Relaxed crystal structures

LiBa2CuN2 (P42/mnm), relaxed in r2SCAN:
{"group": "P4_2/mnm", "cell": {"a": 5.508, "c": 7.916}, "sites": [["Li", "2a", 0, 0, 0], ["Ba", "4d", 0, 0.5, 0.25], ["Cu", "2b", 0, 0, 0.5], ["N", "4f", 0.2578, 0.2578, 0]]}

ThCuAl (P-62m), relaxed in r2SCAN:
{"group": "P-62m", "cell": {"a": 7.106, "c": 4.234}, "sites": [["Th", "3g", 0.5816, 0, 0.5], ["Al", "3f", 0.2303, 0, 0], ["Cu", "2c", "1/3", "2/3", 0], ["Cu", "1b", 0, 0, 0.5]]}

ThCuGa (P63/mmc), relaxed in r2SCAN:
{"group": "P6_3/mmc", "cell": {"a": 4.346, "c": 7.723}, "sites": [["Th", "2a", 0, 0, 0], ["Cu", "2c", "1/3", "2/3", 0.25], ["Ga", "2d", "1/3", "2/3", 0.75]]}

Th3Cu4Sn2 (P-3m1), relaxed in r2SCAN:
{"group": "P-3m1", "cell": {"a": 4.431, "c": 11.768}, "sites": [["Th", "1a", 0, 0, 0], ["Th", "2c", 0, 0, 0.36], ["Cu", "2d", "1/3", "2/3", 0.5047], ["Cu", "2d", "1/3", "2/3", 0.1561], ["Sn", "2d", "1/3", "2/3", 0.8167]]}

ThCuGa (I41md), relaxed in r2SCAN:
{"group": "I4_1md", "cell": {"a": 4.143, "c": 14.812}, "sites": [["Th", "4a", 0, 0, 0], ["Cu", "4a", 0, 0, 0.5833], ["Ga", "4a", 0, 0, 0.4174]]}

ThCuGa (P63mc), relaxed in r2SCAN:
{"group": "P6_3mc", "cell": {"a": 4.39, "c": 7.527}, "sites": [["Th", "2a", 0, 0, 0], ["Cu", "2b", "1/3", "2/3", 0.2872], ["Ga", "2b", "1/3", "2/3", 0.7283]]}

ThCuAl (P63mc), relaxed in r2SCAN:
{"group": "P6_3mc", "cell": {"a": 4.449, "c": 7.539}, "sites": [["Th", "2a", 0, 0, 0], ["Cu", "2b", "1/3", "2/3", 0.2969], ["Al", "2b", "1/3", "2/3", 0.7347]]}

Th2Cu2ZnGe (P-6m2), relaxed in r2SCAN:
{"group": "P-6m2", "cell": {"a": 4.269, "c": 7.908}, "sites": [["Th", "2g", 0, 0, 0.2588], ["Cu", "1c", "1/3", "2/3", 0], ["Cu", "1f", "2/3", "1/3", 0.5], ["Zn", "1d", "1/3", "2/3", 0.5], ["Ge", "1e", "2/3", "1/3", 0]]}

Th2Cu2ZnGe (Pmn21), relaxed in r2SCAN:
{"group": "Pmn2_1", "cell": {"a": 4.335, "b": 7.535, "c": 7.603}, "sites": [["Th", "2a", 0, 0.2515, 0.0105], ["Th", "2a", 0, 0.2513, 0.5], ["Cu", "2a", 0, 0.5821, 0.2945], ["Cu", "2a", 0, 0.9153, 0.7713], ["Zn", "2a", 0, 0.5776, 0.7359], ["Ge", "2a", 0, 0.9099, 0.2456]]}

ThCuGa (I41md), relaxed in PBEsol:
{"group": "I4_1md", "cell": {"a": 4.094, "c": 14.693}, "sites": [["Th", "4a", 0, 0, 0], ["Cu", "4a", 0, 0, 0.5826], ["Ga", "4a", 0, 0, 0.417]]}
